Relaxed structures from a DFT study of Os on Ir's site at the 1/2⟨110⟩ edge dislocation in Ir (Fm-3m)

They can include metastable forms and reference structures, such as a clean host or a free molecule. Learned potentials proposed many of the starting structures, and made any amorphous part.

The defect in the dipole's cell (Ir743Os), relaxed in PBEsol with the first 502 atoms held:
744
Lattice="42.242 0 0 0.0701 26.5451 2.3458 0 0 9.383" pbc="T T T"
Ir 19.674 1.133 0.743
Ir 2.668 1.22 0.73
Ir 16.853 1.278 0.72
Ir 5.489 1.352 0.706
Ir 8.315 1.439 0.677
Ir 11.181 1.449 0.669
Ir 14.026 1.4 0.69
Ir 28.224 7.383 0.734
Ir 25.526 7.457 0.736
Ir 22.84 7.565 0.741
Ir 41.702 7.654 0.747
Ir 30.897 0.72 0.81
Ir 33.708 0.748 0.805
Ir 28.086 0.762 0.802
Ir 36.507 0.834 0.788
Ir 25.286 0.861 0.784
Ir 22.484 0.992 0.763
Ir 39.303 0.955 0.769
Ir 42.103 1.085 0.75
Ir 20.177 7.7 0.76
Ir 2.107 7.796 0.775
Ir 17.555 7.863 0.803
Ir 4.707 7.96 0.83
Ir 7.276 8.044 0.896
Ir 9.841 8.022 0.949
Ir 12.414 8.031 0.931
Ir 14.977 8.009 0.867
Ir 6.8 3.602 1.431
Ir 9.733 3.622 1.377
Ir 12.665 3.618 1.392
Ir 26.747 3.003 1.547
Ir 23.969 3.109 1.533
Ir 37.836 3.08 1.538
Ir 21.181 3.238 1.515
Ir 40.616 3.198 1.523
Ir 1.162 3.329 1.503
Ir 18.383 3.382 1.49
Ir 3.962 3.468 1.474
Ir 15.565 3.534 1.456
Ir 24.257 9.728 1.515
Ir 21.604 9.854 1.529
Ir 21.813 16.566 1.547
Ir 29.52 2.937 1.554
Ir 32.292 2.931 1.555
Ir 35.063 2.984 1.55
Ir 18.97 10.005 1.554
Ir 3.313 10.1 1.57
Ir 5.931 10.223 1.606
Ir 13.737 10.248 1.623
Ir 16.351 10.158 1.589
Ir 8.541 10.271 1.633
Ir 11.137 10.272 1.638
Ir 19.172 16.71 1.567
Ir 16.514 16.827 1.579
Ir 5.818 16.881 1.584
Ir 8.494 16.936 1.588
Ir 11.169 16.945 1.59
Ir 13.844 16.908 1.586
Ir 8.284 5.759 2.011
Ir 11.192 5.761 1.983
Ir 14.15 5.728 2.069
Ir 17.116 5.632 2.23
Ir 5.264 5.703 2.182
Ir 30.916 5.138 2.314
Ir 25.435 5.249 2.306
Ir 28.178 5.171 2.312
Ir 33.652 5.159 2.313
Ir 36.393 5.227 2.308
Ir 39.138 5.327 2.3
Ir 22.684 5.359 2.296
Ir 41.892 5.447 2.288
Ir 19.923 5.49 2.277
Ir 2.424 5.579 2.26
Ir 22.99 12.017 2.301
Ir 20.355 12.164 2.323
Ir 23.235 18.714 2.306
Ir 20.597 18.867 2.339
Ir 21.048 25.434 2.341
Ir 40.864 25.39 2.347
Ir 1.424 25.523 2.329
Ir 4.221 25.648 2.309
Ir 18.241 25.573 2.321
Ir 7.017 25.749 2.291
Ir 15.44 25.696 2.301
Ir 9.823 25.798 2.282
Ir 12.638 25.779 2.285
Ir 17.726 12.317 2.352
Ir 4.569 12.395 2.368
Ir 15.094 12.433 2.383
Ir 7.204 12.476 2.398
Ir 9.835 12.503 2.415
Ir 12.462 12.49 2.409
Ir 17.926 18.993 2.353
Ir 4.428 19.056 2.357
Ir 7.128 19.131 2.358
Ir 15.235 19.091 2.356
Ir 9.832 19.166 2.358
Ir 12.534 19.152 2.358
Ir 26.69 25.154 2.39
Ir 23.864 25.29 2.364
Ir 6.901 1.404 3.036
Ir 12.611 1.437 3.022
Ir 9.741 1.451 3.015
Ir 26.686 0.806 3.139
Ir 35.109 0.785 3.143
Ir 23.885 0.924 3.119
Ir 37.904 0.892 3.124
Ir 40.702 1.019 3.105
Ir 21.08 1.062 3.099
Ir 1.263 1.153 3.086
Ir 18.266 1.205 3.077
Ir 4.078 1.289 3.065
Ir 15.44 1.345 3.052
Ir 26.874 7.415 3.08
Ir 24.181 7.507 3.083
Ir 21.505 7.63 3.094
Ir 0.788 7.722 3.104
Ir 18.86 7.777 3.123
Ir 3.413 7.877 3.145
Ir 21.742 14.33 3.109
Ir 19.109 14.479 3.132
Ir 16.465 14.604 3.149
Ir 19.435 21.139 3.143
Ir 2.979 21.211 3.135
Ir 5.723 21.307 3.128
Ir 13.938 21.339 3.125
Ir 16.682 21.254 3.132
Ir 8.463 21.368 3.123
Ir 11.2 21.38 3.123
Ir 29.49 0.733 3.153
Ir 32.305 0.725 3.155
Ir 16.264 7.949 3.179
Ir 5.994 8.019 3.209
Ir 13.695 8.034 3.247
Ir 5.849 14.661 3.157
Ir 8.505 14.715 3.168
Ir 11.159 14.723 3.171
Ir 13.813 14.687 3.163
Ir 25.017 20.865 3.222
Ir 22.2 21.005 3.166
Ir 8.557 8.041 3.273
Ir 11.129 8.018 3.297
Ir 8.262 3.624 3.741
Ir 11.193 3.619 3.722
Ir 19.783 3.308 3.849
Ir 2.56 3.398 3.836
Ir 5.374 3.54 3.803
Ir 16.979 3.456 3.82
Ir 14.134 3.597 3.773
Ir 30.906 2.926 3.9
Ir 28.134 2.964 3.897
Ir 33.677 2.951 3.899
Ir 36.449 3.028 3.89
Ir 25.36 3.052 3.886
Ir 39.225 3.137 3.877
Ir 22.576 3.172 3.871
Ir 42.009 3.262 3.859
Ir 25.59 9.676 3.856
Ir 22.928 9.787 3.867
Ir 20.285 9.927 3.886
Ir 2.001 10.024 3.9
Ir 17.659 10.085 3.916
Ir 4.623 10.17 3.934
Ir 23.126 16.487 3.878
Ir 20.495 16.641 3.904
Ir 4.482 16.838 3.927
Ir 17.845 16.773 3.92
Ir 7.156 16.914 3.933
Ir 9.832 16.946 3.935
Ir 12.507 16.933 3.934
Ir 15.18 16.873 3.929
Ir 1.507 23.342 3.911
Ir 20.944 23.258 3.926
Ir 18.154 23.39 3.906
Ir 4.286 23.459 3.897
Ir 7.058 23.548 3.886
Ir 15.374 23.501 3.892
Ir 9.83 23.593 3.882
Ir 12.601 23.575 3.884
Ir 15.043 10.213 3.953
Ir 7.238 10.257 3.968
Ir 9.84 10.274 3.984
Ir 12.435 10.265 3.979
Ir 23.743 23.113 3.952
Ir 9.744 5.763 4.33
Ir 6.777 5.737 4.43
Ir 12.648 5.752 4.35
Ir 15.676 5.691 4.517
Ir 24.061 5.301 4.647
Ir 37.765 5.274 4.65
Ir 21.305 5.423 4.634
Ir 40.514 5.385 4.641
Ir 1.031 5.513 4.623
Ir 3.833 5.646 4.58
Ir 18.526 5.561 4.604
Ir 24.311 11.953 4.638
Ir 5.619 25.703 4.646
Ir 14.04 25.745 4.637
Ir 8.418 25.781 4.63
Ir 11.232 25.798 4.628
Ir 29.547 5.148 4.66
Ir 32.284 5.142 4.66
Ir 26.807 5.205 4.655
Ir 35.022 5.188 4.657
Ir 21.671 12.089 4.657
Ir 19.04 12.241 4.683
Ir 3.253 12.332 4.699
Ir 5.886 12.443 4.729
Ir 16.41 12.382 4.713
Ir 13.778 12.468 4.744
Ir 21.922 18.794 4.672
Ir 19.265 18.933 4.693
Ir 16.582 19.046 4.701
Ir 5.777 19.098 4.703
Ir 13.885 19.127 4.703
Ir 8.48 19.154 4.704
Ir 11.183 19.165 4.704
Ir 25.277 25.217 4.721
Ir 22.454 25.363 4.698
Ir 19.644 25.504 4.677
Ir 42.266 25.457 4.684
Ir 2.823 25.587 4.665
Ir 16.84 25.638 4.656
Ir 8.52 12.495 4.755
Ir 11.148 12.501 4.761
Ir 28.104 25.104 4.752
Ir 19.675 1.132 5.434
Ir 42.103 1.085 5.442
Ir 2.668 1.22 5.422
Ir 16.853 1.279 5.411
Ir 5.489 1.353 5.398
Ir 8.315 1.439 5.369
Ir 11.181 1.449 5.36
Ir 14.027 1.4 5.381
Ir 28.224 7.383 5.425
Ir 25.526 7.457 5.427
Ir 22.84 7.565 5.433
Ir 41.702 7.653 5.439
Ir 23.057 14.252 5.441
Ir 30.897 0.719 5.501
Ir 33.708 0.748 5.496
Ir 28.086 0.762 5.494
Ir 36.507 0.834 5.479
Ir 25.286 0.861 5.475
Ir 22.484 0.992 5.455
Ir 39.303 0.955 5.46
Ir 20.177 7.7 5.451
Ir 2.107 7.796 5.467
Ir 17.555 7.863 5.494
Ir 4.706 7.96 5.521
Ir 20.427 14.406 5.467
Ir 17.789 14.546 5.487
Ir 4.521 14.617 5.497
Ir 7.177 14.694 5.509
Ir 9.832 14.725 5.517
Ir 12.485 14.711 5.514
Ir 15.139 14.652 5.502
Ir 23.603 20.935 5.532
Ir 20.814 21.075 5.497
Ir 18.057 21.2 5.483
Ir 4.352 21.263 5.477
Ir 7.094 21.343 5.471
Ir 15.309 21.3 5.474
Ir 9.832 21.38 5.468
Ir 12.568 21.366 5.469
Ir 7.276 8.044 5.588
Ir 9.841 8.022 5.641
Ir 12.414 8.031 5.622
Ir 14.977 8.009 5.559
Ir 15.564 3.534 6.148
Ir 6.8 3.602 6.122
Ir 9.733 3.622 6.068
Ir 12.665 3.618 6.084
Ir 29.52 2.937 6.245
Ir 32.292 2.931 6.246
Ir 26.747 3.003 6.238
Ir 35.063 2.984 6.241
Ir 23.969 3.109 6.225
Ir 37.836 3.08 6.229
Ir 21.181 3.238 6.207
Ir 40.616 3.198 6.214
Ir 1.162 3.329 6.194
Ir 18.384 3.381 6.181
Ir 3.962 3.468 6.166
Ir 24.257 9.728 6.206
Ir 21.604 9.854 6.221
Ir 18.97 10.005 6.245
Ir 21.813 16.566 6.238
Ir 2.897 23.403 6.249
Ir 16.763 23.449 6.244
Ir 5.673 23.508 6.236
Ir 13.988 23.544 6.232
Ir 8.444 23.577 6.229
Ir 11.215 23.592 6.228
Ir 3.313 10.1 6.262
Ir 5.931 10.223 6.298
Ir 13.737 10.248 6.314
Ir 16.351 10.158 6.28
Ir 8.541 10.271 6.324
Ir 11.137 10.272 6.33
Ir 19.172 16.71 6.259
Ir 16.514 16.827 6.271
Ir 5.818 16.881 6.276
Ir 8.494 16.936 6.28
Ir 11.169 16.945 6.281
Ir 13.844 16.908 6.277
Ir 25.15 23.037 6.315
Ir 22.343 23.187 6.283
Ir 19.548 23.326 6.261
Ir 8.284 5.759 6.702
Ir 11.192 5.761 6.675
Ir 14.15 5.728 6.76
Ir 17.116 5.632 6.922
Ir 5.264 5.703 6.873
Ir 30.916 5.138 7.006
Ir 25.435 5.249 6.998
Ir 28.178 5.17 7.004
Ir 33.652 5.159 7.005
Ir 36.393 5.227 7
Ir 39.138 5.327 6.992
Ir 22.684 5.359 6.987
Ir 41.892 5.447 6.98
Ir 19.923 5.49 6.968
Ir 2.424 5.579 6.952
Ir 22.99 12.017 6.993
Ir 20.355 12.164 7.015
Ir 17.726 12.317 7.043
Ir 23.235 18.714 6.997
Ir 20.597 18.867 7.031
Ir 17.926 18.993 7.044
Ir 4.428 19.056 7.048
Ir 7.128 19.131 7.049
Ir 15.235 19.091 7.048
Ir 9.832 19.166 7.05
Ir 12.534 19.152 7.049
Ir 21.048 25.434 7.033
Ir 40.864 25.39 7.039
Ir 1.424 25.523 7.02
Ir 4.221 25.648 7.001
Ir 18.241 25.573 7.013
Ir 7.017 25.749 6.983
Ir 15.441 25.696 6.992
Ir 9.823 25.798 6.973
Ir 12.638 25.779 6.977
Ir 4.569 12.395 7.059
Ir 15.094 12.433 7.075
Ir 7.204 12.476 7.089
Ir 9.835 12.503 7.106
Ir 12.462 12.49 7.101
Ir 26.691 25.154 7.082
Ir 23.864 25.29 7.055
Ir 15.44 1.345 7.743
Ir 6.901 1.405 7.728
Ir 12.611 1.437 7.714
Ir 9.741 1.451 7.706
Ir 29.49 0.733 7.845
Ir 32.305 0.726 7.846
Ir 26.686 0.806 7.831
Ir 35.109 0.785 7.834
Ir 23.885 0.924 7.811
Ir 37.904 0.892 7.816
Ir 40.702 1.019 7.797
Ir 21.08 1.062 7.791
Ir 1.264 1.153 7.778
Ir 18.266 1.205 7.769
Ir 4.078 1.289 7.756
Ir 26.874 7.415 7.772
Ir 24.181 7.507 7.775
Ir 21.505 7.63 7.786
Ir 0.788 7.722 7.796
Ir 18.86 7.777 7.815
Ir 3.413 7.877 7.837
Ir 21.742 14.33 7.801
Ir 19.109 14.479 7.824
Ir 16.465 14.604 7.841
Ir 5.849 14.661 7.849
Ir 19.435 21.139 7.835
Ir 2.979 21.211 7.827
Ir 5.723 21.307 7.819
Ir 13.938 21.339 7.817
Ir 16.682 21.254 7.824
Ir 8.463 21.368 7.815
Ir 11.2 21.38 7.814
Ir 16.264 7.949 7.87
Ir 5.994 8.019 7.9
Ir 13.695 8.034 7.938
Ir 8.505 14.715 7.86
Ir 11.159 14.723 7.863
Ir 13.813 14.687 7.855
Ir 25.017 20.865 7.913
Ir 22.2 21.005 7.857
Ir 8.558 8.041 7.964
Ir 11.129 8.018 7.988
Ir 8.262 3.625 8.433
Ir 11.194 3.619 8.413
Ir 19.783 3.308 8.541
Ir 2.56 3.398 8.527
Ir 5.374 3.54 8.494
Ir 16.979 3.456 8.511
Ir 14.134 3.597 8.465
Ir 25.59 9.676 8.547
Ir 30.906 2.926 8.592
Ir 28.134 2.964 8.589
Ir 33.677 2.951 8.591
Ir 36.449 3.028 8.582
Ir 25.359 3.052 8.578
Ir 39.225 3.137 8.568
Ir 22.576 3.172 8.562
Ir 42.009 3.262 8.551
Ir 22.928 9.787 8.558
Ir 20.285 9.927 8.577
Ir 2.001 10.024 8.591
Ir 17.659 10.085 8.608
Ir 4.623 10.17 8.625
Ir 15.043 10.213 8.644
Ir 23.126 16.487 8.569
Ir 20.495 16.641 8.596
Ir 4.482 16.838 8.619
Ir 17.845 16.773 8.612
Ir 7.156 16.914 8.624
Ir 9.832 16.946 8.627
Ir 12.507 16.933 8.625
Ir 15.18 16.873 8.62
Ir 23.743 23.113 8.644
Ir 1.507 23.342 8.603
Ir 20.944 23.258 8.617
Ir 18.154 23.39 8.598
Ir 4.286 23.459 8.588
Ir 7.058 23.548 8.577
Ir 15.374 23.501 8.583
Ir 9.83 23.593 8.574
Ir 12.601 23.575 8.575
Ir 7.238 10.257 8.659
Ir 9.84 10.274 8.675
Ir 12.435 10.265 8.671
Ir 9.744 5.764 9.022
Ir 12.648 5.752 9.041
Ir 6.776 5.737 9.122
Ir 15.676 5.691 9.209
Ir 26.807 5.205 9.347
Ir 35.022 5.188 9.348
Ir 24.061 5.301 9.339
Ir 37.765 5.274 9.342
Ir 21.305 5.423 9.326
Ir 40.515 5.385 9.332
Ir 1.031 5.513 9.315
Ir 3.833 5.646 9.271
Ir 18.526 5.561 9.295
Ir 24.311 11.953 9.33
Ir 21.671 12.089 9.349
Ir 16.84 25.638 9.348
Ir 5.619 25.703 9.337
Ir 14.04 25.745 9.329
Ir 8.418 25.781 9.322
Ir 11.232 25.798 9.319
Ir 29.547 5.148 9.351
Ir 32.284 5.142 9.352
Ir 19.04 12.241 9.374
Ir 3.253 12.332 9.39
Ir 5.886 12.443 9.421
Ir 16.41 12.382 9.404
Ir 8.52 12.495 9.446
Ir 13.777 12.468 9.436
Ir 21.922 18.794 9.363
Ir 19.265 18.933 9.385
Ir 16.582 19.046 9.392
Ir 5.777 19.098 9.395
Ir 13.885 19.127 9.395
Ir 8.48 19.154 9.395
Ir 11.183 19.165 9.395
Ir 28.104 25.105 9.444
Ir 25.277 25.217 9.413
Ir 22.454 25.363 9.389
Ir 19.644 25.504 9.369
Ir 42.266 25.457 9.375
Ir 2.823 25.587 9.356
Ir 11.148 12.501 9.452
Ir 23.057 14.252 10.132
Ir 20.427 14.406 10.159
Ir 17.789 14.546 10.179
Ir 4.521 14.617 10.188
Ir 7.177 14.694 10.201
Ir 9.832 14.725 10.209
Ir 12.485 14.711 10.206
Ir 15.139 14.652 10.194
Ir 23.603 20.935 10.224
Ir 20.814 21.075 10.189
Ir 18.057 21.2 10.175
Ir 4.352 21.263 10.168
Ir 7.094 21.343 10.162
Ir 15.309 21.3 10.166
Ir 9.832 21.38 10.16
Ir 12.568 21.366 10.161
Ir 2.897 23.403 10.941
Ir 16.763 23.449 10.936
Ir 5.673 23.508 10.928
Ir 13.988 23.544 10.924
Ir 8.444 23.577 10.92
Ir 11.215 23.592 10.92
Ir 25.15 23.037 11.006
Ir 22.343 23.187 10.975
Ir 19.548 23.326 10.952
Ir 30.927 7.353 0.733
Ir 33.63 7.373 0.733
Ir 36.332 7.436 0.734
Ir 39.026 7.532 0.737
Ir 26.924 9.633 1.507
Ir 29.598 9.582 1.502
Ir 32.274 9.576 1.502
Ir 34.949 9.618 1.506
Ir 37.621 9.699 1.512
Ir 40.283 9.813 1.522
Ir 0.686 9.95 1.541
Ir 32.258 16.246 1.453
Ir 27.051 16.293 1.478
Ir 29.653 16.252 1.455
Os 34.853 16.281 1.472
Ir 24.437 16.408 1.514
Ir 37.464 16.369 1.507
Ir 40.099 16.522 1.542
Ir 0.492 16.664 1.564
Ir 3.147 16.787 1.577
Ir 30.958 18.502 2.138
Ir 25.824 18.547 2.247
Ir 28.39 18.484 2.179
Ir 33.524 18.463 2.179
Ir 36.095 18.507 2.234
Ir 28.289 11.823 2.271
Ir 30.943 11.795 2.264
Ir 33.598 11.814 2.27
Ir 25.635 11.898 2.285
Ir 36.252 11.877 2.282
Ir 38.903 11.98 2.295
Ir 41.545 12.114 2.314
Ir 1.937 12.261 2.339
Ir 38.68 18.671 2.301
Ir 41.313 18.822 2.337
Ir 1.739 18.95 2.353
Ir 29.523 25.076 2.418
Ir 32.396 25.071 2.42
Ir 35.229 25.132 2.396
Ir 38.052 25.254 2.368
Ir 29.635 14.026 3.024
Ir 32.261 14.017 3.025
Ir 27.004 14.073 3.048
Ir 34.894 14.069 3.033
Ir 29.575 7.362 3.079
Ir 32.278 7.356 3.079
Ir 34.981 7.399 3.079
Ir 37.68 7.48 3.08
Ir 40.367 7.59 3.086
Ir 37.531 14.144 3.075
Ir 24.372 14.179 3.08
Ir 40.161 14.285 3.101
Ir 0.554 14.429 3.125
Ir 3.197 14.561 3.143
Ir 0.226 21.094 3.146
Ir 36.875 20.839 3.239
Ir 39.7 20.963 3.17
Ir 28.016 20.782 3.396
Ir 33.88 20.764 3.404
Ir 30.951 20.758 3.455
Ir 28.261 9.602 3.85
Ir 30.936 9.573 3.847
Ir 33.611 9.59 3.849
Ir 30.954 16.247 3.796
Ir 25.744 16.341 3.842
Ir 28.355 16.264 3.809
Ir 33.555 16.255 3.793
Ir 36.16 16.314 3.824
Ir 36.286 9.653 3.853
Ir 38.954 9.752 3.861
Ir 41.608 9.879 3.876
Ir 38.781 16.445 3.87
Ir 41.413 16.594 3.9
Ir 1.819 16.728 3.917
Ir 40.963 23.214 3.93
Ir 35.337 22.939 3.997
Ir 26.569 22.961 3.988
Ir 38.165 23.075 3.957
Ir 29.487 22.9 4.053
Ir 32.418 22.895 4.055
Ir 29.672 18.493 4.498
Ir 32.245 18.491 4.495
Ir 29.616 11.803 4.612
Ir 32.27 11.798 4.612
Ir 34.925 11.831 4.625
Ir 26.962 11.855 4.624
Ir 37.579 11.921 4.633
Ir 40.225 12.044 4.65
Ir 27.109 18.499 4.558
Ir 34.812 18.481 4.554
Ir 24.535 18.626 4.624
Ir 37.384 18.585 4.618
Ir 0.62 12.187 4.672
Ir 39.991 18.749 4.667
Ir 0.402 18.889 4.692
Ir 3.082 19.006 4.701
Ir 36.641 25.188 4.726
Ir 39.459 25.321 4.703
Ir 30.959 25.068 4.768
Ir 33.816 25.089 4.756
Ir 30.926 7.353 5.424
Ir 33.63 7.372 5.425
Ir 36.332 7.435 5.425
Ir 39.026 7.532 5.428
Ir 28.321 14.043 5.379
Ir 30.95 14.018 5.366
Ir 33.579 14.031 5.374
Ir 25.687 14.118 5.41
Ir 36.211 14.093 5.402
Ir 38.845 14.211 5.434
Ir 41.478 14.357 5.46
Ir 1.874 14.498 5.48
Ir 38.296 20.896 5.539
Ir 41.089 21.029 5.501
Ir 1.604 21.155 5.486
Ir 26.486 20.815 5.643
Ir 35.392 20.793 5.665
Ir 29.499 20.763 5.789
Ir 32.403 20.757 5.79
Ir 32.247 16.248 6.144
Ir 29.656 16.253 6.147
Ir 26.924 9.633 6.198
Ir 29.598 9.582 6.194
Ir 32.273 9.576 6.193
Ir 34.949 9.614 6.197
Ir 37.621 9.699 6.202
Ir 40.283 9.813 6.213
Ir 0.686 9.95 6.232
Ir 27.051 16.293 6.169
Ir 34.856 16.272 6.164
Ir 24.436 16.409 6.206
Ir 37.477 16.373 6.201
Ir 40.097 16.521 6.233
Ir 0.493 16.664 6.255
Ir 3.149 16.787 6.269
Ir 36.757 23.004 6.32
Ir 39.565 23.145 6.289
Ir 0.115 23.28 6.266
Ir 28.011 22.911 6.367
Ir 30.953 22.9 6.406
Ir 33.889 22.899 6.377
Ir 30.96 18.503 6.83
Ir 25.824 18.547 6.938
Ir 28.391 18.484 6.871
Ir 33.53 18.471 6.864
Ir 36.094 18.515 6.932
Ir 28.289 11.823 6.963
Ir 30.943 11.795 6.956
Ir 33.597 11.812 6.963
Ir 25.636 11.898 6.976
Ir 36.253 11.874 6.974
Ir 38.904 11.98 6.987
Ir 41.545 12.115 7.006
Ir 1.937 12.261 7.03
Ir 38.68 18.671 6.992
Ir 41.313 18.822 7.028
Ir 1.739 18.95 7.044
Ir 29.523 25.076 7.109
Ir 32.396 25.071 7.111
Ir 35.229 25.132 7.087
Ir 38.052 25.254 7.06
Ir 29.636 14.026 7.716
Ir 32.263 14.019 7.714
Ir 27.004 14.073 7.739
Ir 34.894 14.054 7.731
Ir 29.576 7.363 7.771
Ir 32.278 7.356 7.77
Ir 34.981 7.4 7.77
Ir 37.68 7.48 7.772
Ir 40.366 7.591 7.778
Ir 37.529 14.144 7.765
Ir 24.372 14.179 7.771
Ir 40.161 14.284 7.793
Ir 0.554 14.429 7.816
Ir 3.196 14.561 7.835
Ir 0.226 21.094 7.838
Ir 36.878 20.833 7.926
Ir 39.701 20.963 7.862
Ir 28.017 20.782 8.088
Ir 30.952 20.758 8.146
Ir 33.861 20.768 8.099
Ir 28.261 9.602 8.541
Ir 30.935 9.572 8.538
Ir 33.611 9.591 8.541
Ir 36.286 9.653 8.545
Ir 30.956 16.247 8.491
Ir 25.744 16.341 8.533
Ir 28.356 16.264 8.501
Ir 33.556 16.251 8.509
Ir 36.161 16.31 8.539
Ir 38.954 9.751 8.552
Ir 41.608 9.879 8.567
Ir 38.782 16.445 8.564
Ir 41.413 16.594 8.591
Ir 1.819 16.728 8.608
Ir 38.165 23.075 8.649
Ir 40.962 23.214 8.622
Ir 29.489 22.901 8.744
Ir 32.411 22.901 8.748
Ir 35.336 22.934 8.687
Ir 26.569 22.961 8.68
Ir 27.11 18.499 9.249
Ir 29.674 18.492 9.19
Ir 32.248 18.501 9.179
Ir 29.616 11.803 9.304
Ir 32.267 11.792 9.302
Ir 34.924 11.84 9.314
Ir 26.961 11.854 9.315
Ir 37.582 11.915 9.324
Ir 40.226 12.045 9.342
Ir 34.816 18.465 9.252
Ir 24.535 18.626 9.315
Ir 37.385 18.59 9.308
Ir 0.62 12.187 9.363
Ir 39.991 18.749 9.36
Ir 0.402 18.889 9.384
Ir 3.082 19.006 9.392
Ir 33.817 25.09 9.447
Ir 36.641 25.187 9.417
Ir 39.46 25.323 9.395
Ir 30.958 25.07 9.462
Ir 28.321 14.042 10.071
Ir 30.95 14.016 10.057
Ir 33.583 14.043 10.071
Ir 25.687 14.118 10.101
Ir 36.209 14.102 10.098
Ir 38.845 14.21 10.124
Ir 41.478 14.357 10.151
Ir 1.874 14.498 10.172
Ir 38.294 20.897 10.232
Ir 41.089 21.03 10.193
Ir 1.604 21.155 10.177
Ir 26.485 20.814 10.334
Ir 35.396 20.79 10.353
Ir 29.501 20.763 10.48
Ir 32.402 20.755 10.488
Ir 36.756 23.004 11.011
Ir 39.565 23.145 10.98
Ir 0.115 23.28 10.957
Ir 28.011 22.91 11.058
Ir 30.955 22.899 11.1
Ir 33.891 22.898 11.065
